Relaxed structures: Cr(110) on TiC(001) (rock salt structure)

The metal film is strained to fit the substrate, and the learned potential PET-MAD placed it. DFT then relaxed the substrate's upper half and the film's two nearest planes, with the rest of the film rigid.

The substrate's slab alone (36 C and 36 Ti atoms), relaxed in r2SCAN+rVV10:
72
Lattice="3.0553 6.1106 0 -12.2212 3.0553 0 0 0 25.6039" pbc="T T F"
C -4.583 1.527 5.5
C -1.527 1.527 5.5
C -10.693 4.582 5.5
C -7.638 4.582 5.5
C -4.583 4.582 5.5
C -1.527 4.582 5.5
C 1.528 4.582 5.5
C -7.638 7.637 5.5
C -4.583 7.637 5.5
Ti 0 0 5.599
Ti -9.166 3.055 5.599
Ti -6.11 3.055 5.599
Ti -3.055 3.055 5.599
Ti 0 3.055 5.599
Ti -9.166 6.11 5.599
Ti -6.11 6.11 5.599
Ti -3.055 6.11 5.599
Ti 0 6.11 5.599
C 0 0 7.687
Ti -4.583 1.528 7.687
Ti -1.528 1.528 7.687
C -9.166 3.055 7.687
C -6.111 3.055 7.687
C -3.055 3.055 7.687
C 0 3.055 7.687
Ti -10.694 4.583 7.687
Ti -7.638 4.583 7.687
Ti -4.583 4.583 7.687
Ti -1.528 4.583 7.687
Ti 1.528 4.583 7.687
C -9.166 6.111 7.687
C -6.111 6.111 7.687
C -3.055 6.111 7.687
C 0 6.111 7.687
Ti -7.638 7.638 7.687
Ti -4.583 7.638 7.687
Ti 0 0 9.824
C -4.583 1.528 9.842
C -1.528 1.528 9.842
Ti -9.166 3.055 9.824
Ti -6.111 3.055 9.824
Ti -3.055 3.055 9.824
Ti 0 3.055 9.824
C -10.693 4.583 9.842
C -7.638 4.583 9.842
C -4.583 4.583 9.842
C -1.528 4.583 9.842
C 1.528 4.583 9.842
Ti -9.166 6.111 9.824
Ti -6.111 6.111 9.824
Ti -3.055 6.111 9.824
Ti 0 6.111 9.824
C -7.638 7.638 9.842
C -4.583 7.638 9.842
Ti -4.583 1.527 11.925
Ti -1.527 1.527 11.925
Ti -10.693 4.583 11.925
Ti -7.638 4.583 11.925
Ti -4.583 4.583 11.925
Ti -1.528 4.583 11.925
Ti 1.528 4.583 11.925
Ti -7.638 7.638 11.925
Ti -4.583 7.638 11.925
C 0 0.001 12.029
C -9.166 3.056 12.029
C -6.111 3.056 12.029
C -3.056 3.056 12.029
C 0 3.056 12.029
C -9.166 6.112 12.029
C -6.111 6.112 12.029
C -3.056 6.112 12.029
C 0 6.112 12.029

The strained film alone (56 Cr atoms), relaxed in r2SCAN+rVV10:
56
Lattice="3.0553 6.1106 0 -12.2212 3.0553 0 0 0 25.6039" pbc="T T F"
Cr -6.869 1.813 14.293
Cr -1.849 2.032 14.293
Cr -9.269 2.905 14.293
Cr -4.25 3.123 14.293
Cr 0.77 3.341 14.293
Cr -11.67 3.996 14.293
Cr -6.65 4.214 14.293
Cr -1.631 4.432 14.293
Cr -9.051 5.305 14.293
Cr -4.031 5.524 14.293
Cr 0.988 5.742 14.293
Cr -6.432 6.615 14.293
Cr -1.413 6.833 14.293
Cr -8.833 7.706 14.293
Cr -0.758 0.286 16.392
Cr -3.159 1.377 16.392
Cr -5.559 2.468 16.392
Cr -0.54 2.686 16.392
Cr -7.96 3.559 16.392
Cr -2.94 3.778 16.392
Cr -10.361 4.651 16.392
Cr -5.341 4.869 16.392
Cr -0.322 5.087 16.392
Cr -7.742 5.96 16.392
Cr -2.722 6.178 16.392
Cr -10.142 7.051 16.392
Cr -5.123 7.269 16.392
Cr -7.524 8.361 16.392
Cr -6.869 1.813 18.494
Cr -1.849 2.032 18.494
Cr -9.269 2.905 18.494
Cr -4.25 3.123 18.494
Cr 0.769 3.341 18.494
Cr -11.67 3.996 18.494
Cr -6.651 4.214 18.494
Cr -1.631 4.432 18.494
Cr -9.051 5.305 18.494
Cr -4.032 5.524 18.494
Cr 0.988 5.742 18.494
Cr -6.432 6.615 18.494
Cr -1.413 6.833 18.494
Cr -8.833 7.706 18.494
Cr -0.758 0.286 20.577
Cr -3.159 1.377 20.577
Cr -5.559 2.468 20.577
Cr -0.54 2.686 20.577
Cr -7.96 3.559 20.577
Cr -2.941 3.778 20.577
Cr -10.361 4.651 20.577
Cr -5.341 4.869 20.577
Cr -0.322 5.087 20.577
Cr -7.742 5.96 20.577
Cr -2.722 6.178 20.577
Cr -10.142 7.051 20.577
Cr -5.123 7.269 20.577
Cr -7.524 8.361 20.577
